Relaxed point defects in Zr5TaN6 (C2/m)

Each is one defect in a periodic cell, named by the atoms that it adds and removes. Nearby atoms may have rearranged, and its site needn't be the most stable one. Unless it was free, the lattice is the bulk crystal's, which may come from another functional.

One N vacancy (N35Ta6Zr30), relaxed in r2SCAN:
71
Lattice="3.743 0 -10.502 -4.6106 -4.8282 -10.5196 -9.2212 0 -21.0393" pbc="T T T"
Zr -9.159 -3.253 -36.768
Zr -7.328 -3.23 -34.165
N -11.938 -4.818 -32.881
N -9.218 -3.239 -32.892
N -6.411 -1.586 -32.896
Zr -8.251 -4.822 -31.547
Zr -11.044 -3.216 -31.539
Zr -5.492 -3.216 -31.535
N -7.339 -3.219 -30.209
Ta -12.011 -4.764 -28.914
Ta -6.412 -4.826 -28.926
Zr -9.204 -3.221 -28.928
Zr -6.419 -1.605 -28.922
N -8.264 -4.809 -27.625
N -11.05 -3.261 -27.629
N -5.508 -3.216 -27.632
N -8.283 -1.584 -27.62
N -5.454 -0.034 -27.608
Zr -7.341 -3.242 -26.29
Zr -4.56 -1.62 -26.28
N -9.194 -3.23 -24.959
N -6.426 -1.59 -24.962
N -3.646 -0.023 -24.953
N -6.457 -4.825 -24.946
N -3.618 -3.248 -24.947
Zr -5.488 -3.224 -23.665
Zr -8.284 -1.597 -23.661
Ta -5.485 -0.018 -23.682
Zr -2.728 -1.6 -23.628
N -7.382 -3.254 -22.385
N -1.791 -3.24 -22.367
N -4.597 -1.582 -22.357
N -1.737 -0.013 -22.35
Zr -3.647 -3.218 -21.033
Zr -6.441 -1.608 -21.035
Zr -0.868 -1.614 -20.984
N -8.321 -4.812 -19.736
N -2.77 -4.825 -19.693
N -5.498 -3.228 -19.684
N -8.263 -1.579 -19.673
N -2.735 -1.586 -19.699
N -5.548 -0.015 -19.694
Zr -7.379 -3.251 -18.401
Zr -1.796 -3.22 -18.396
Zr -4.567 -1.602 -18.388
N -6.403 -4.809 -17.098
N -3.701 -3.26 -17.124
N -6.473 -1.583 -17.14
Zr -2.714 -4.8 -15.784
Zr -5.51 -3.219 -15.759
Zr -2.729 -1.616 -15.79
Zr -5.513 -0.011 -15.774
Zr 0.029 -0.006 -15.778
N -1.803 -3.252 -14.398
N -4.577 -1.581 -14.424
N 1.006 -1.586 -14.406
Zr -3.675 -3.224 -13.154
Zr -0.888 -1.602 -13.166
Ta -3.673 -0.009 -13.173
Ta 1.874 -0.001 -13.128
N -2.769 -1.582 -11.858
N 0.038 -0.007 -11.831
Zr 0.967 -1.6 -10.539
Zr -1.831 -0.001 -10.5
Zr 3.73 -0.005 -10.491
N -3.672 -3.25 -9.203
N -0.886 -1.574 -9.174
Zr -2.777 -1.607 -7.88
Ta 0.014 -0.003 -7.884
Zr -0.939 -1.614 -5.281
N -0.013 -0.02 -3.938
